Relaxed crystal structures

Na2Te2O7 (Imma), relaxed in r2SCANh:
{"group": "Imma", "cell": {"a": 7.215, "b": 10.08, "c": 7.442}, "sites": [["Na", "4a", 0, 0, 0], ["Na", "4c", 0.25, 0.25, 0.25], ["Te", "4b", 0, 0, 0.5], ["Te", "4d", 0.25, 0.25, 0.75], ["O", "4e", 0, 0.25, 0.8395], ["O", "8h", 0, 0.0817, 0.2822], ["O", "16j", 0.206, 0.1207, 0.5702]]}

CaTeO4 (Pbcn), relaxed in r2SCANh:
{"group": "Pbcn", "cell": {"a": 5.225, "b": 12.657, "c": 4.985}, "sites": [["Ca", "4c", 0, 0.1698, 0.25], ["Te", "4c", 0, 0.4282, 0.25], ["O", "8d", 0.2006, 0.4559, 0.5721], ["O", "8d", 0.2192, 0.3276, 0.1161]]}

Li4TeO5 (P-1), relaxed in r2SCANh:
{"group": "P-1", "cell": {"a": 5.084, "b": 5.144, "c": 7.722, "alpha": 107.7, "beta": 102, "gamma": 101.71}, "sites": [["Li", "1a", 0, 0, 0], ["Li", "1f", 0.5, 0, 0.5], ["Li", "2i", 0.0734, 0.1958, 0.681], ["Li", "2i", 0.2044, 0.3862, 0.3963], ["Li", "2i", 0.2703, 0.6055, 0.1128], ["Te", "2i", 0.3911, 0.7897, 0.7883], ["O", "2i", 0.0761, 0.6106, 0.8471], ["O", "2i", 0.164, 0.817, 0.5729], ["O", "2i", 0.2817, 0.0097, 0.2491], ["O", "2i", 0.3682, 0.168, 0.9564], ["O", "2i", 0.4491, 0.4393, 0.6698]]}

Tl2Te3O7 (P-1), relaxed in r2SCANh:
{"group": "P-1", "cell": {"a": 6.868, "b": 7.506, "c": 10.025, "alpha": 92.41, "beta": 108.54, "gamma": 113.19}, "sites": [["Tl", "2i", 0.112, 0.3527, 0.172], ["Tl", "2i", 0.2971, 0.5495, 0.5652], ["Te", "2i", 0.1301, 0.8523, 0.2313], ["Te", "2i", 0.2644, 0.0156, 0.6642], ["Te", "2i", 0.4887, 0.7095, 0.9844], ["O", "2i", 0.0487, 0.9679, 0.3643], ["O", "2i", 0.1098, 0.7463, 0.6291], ["O", "2i", 0.1496, 0.6459, 0.3182], ["O", "2i", 0.2353, 0.6532, 0.0309], ["O", "2i", 0.3263, 0.0364, 0.8668], ["O", "2i", 0.3508, 0.4019, 0.8791], ["O", "2i", 0.4414, 0.0339, 0.3096]]}

PbTeO3 (P41), relaxed in r2SCANh:
{"group": "P4_1", "cell": {"a": 5.365, "c": 11.95}, "sites": [["Pb", "4a", 0.2431, 0.2445, 0], ["Te", "4a", 0.2486, 0.2551, 0.4932], ["O", "4a", 0.018, 0.6168, 0.3406], ["O", "4a", 0.0633, 0.8801, 0.955], ["O", "4a", 0.1232, 0.4771, 0.5992]]}

In2TeO6 (P321), relaxed in r2SCANh:
{"group": "P321", "cell": {"a": 8.891, "c": 4.828}, "sites": [["In", "3e", 0.3698, 0, 0], ["In", "3f", 0.7063, 0, 0.5], ["Te", "1a", 0, 0, 0], ["Te", "2d", "1/3", "2/3", 0.4916], ["O", "6g", 0.0868, 0.2056, 0.2189], ["O", "6g", 0.1287, 0.5882, 0.2685], ["O", "6g", 0.2206, 0.4603, 0.7145]]}

SrTeO4 (Pbcn), relaxed in r2SCANh:
{"group": "Pbcn", "cell": {"a": 5.591, "b": 13.113, "c": 5.01}, "sites": [["Sr", "4c", 0, 0.1665, 0.25], ["Te", "4c", 0, 0.4305, 0.25], ["O", "8d", 0.1861, 0.4577, 0.5725], ["O", "8d", 0.2135, 0.3337, 0.1314]]}

K2TeO3 (P-3), relaxed in r2SCANh:
{"group": "P-3", "cell": {"a": 6.278, "c": 7.036}, "sites": [["K", "1a", 0, 0, 0], ["K", "1b", 0, 0, 0.5], ["K", "2d", "1/3", "2/3", 0.1213], ["Te", "2d", "1/3", "2/3", 0.6421], ["O", "6g", 0.106, 0.3799, 0.7631]]}

Cs2TeO4 (Pnma), relaxed in r2SCANh:
{"group": "Pnma", "cell": {"a": 8.532, "b": 6.666, "c": 11.705}, "sites": [["Cs", "4c", 0.0031, 0.25, 0.2123], ["Cs", "4c", 0.3309, 0.25, 0.917], ["Te", "4c", 0.2796, 0.25, 0.5789], ["O", "4c", 0.1954, 0.25, 0.4361], ["O", "4c", 0.4916, 0.25, 0.5732], ["O", "8d", 0.2095, 0.028, 0.6528]]}

Bi2TeO6 (P21/c), relaxed in r2SCANh:
{"group": "P2_1/c", "cell": {"a": 8.729, "b": 5.321, "c": 5.322, "beta": 106.91}, "sites": [["Bi", "4e", 0.3454, 0.0131, 0.6798], ["Te", "2a", 0, 0, 0], ["O", "4e", 0.0406, 0.6971, 0.8211], ["O", "4e", 0.2199, 0.0624, 0.0946], ["O", "4e", 0.4963, 0.2496, 0.4982]]}
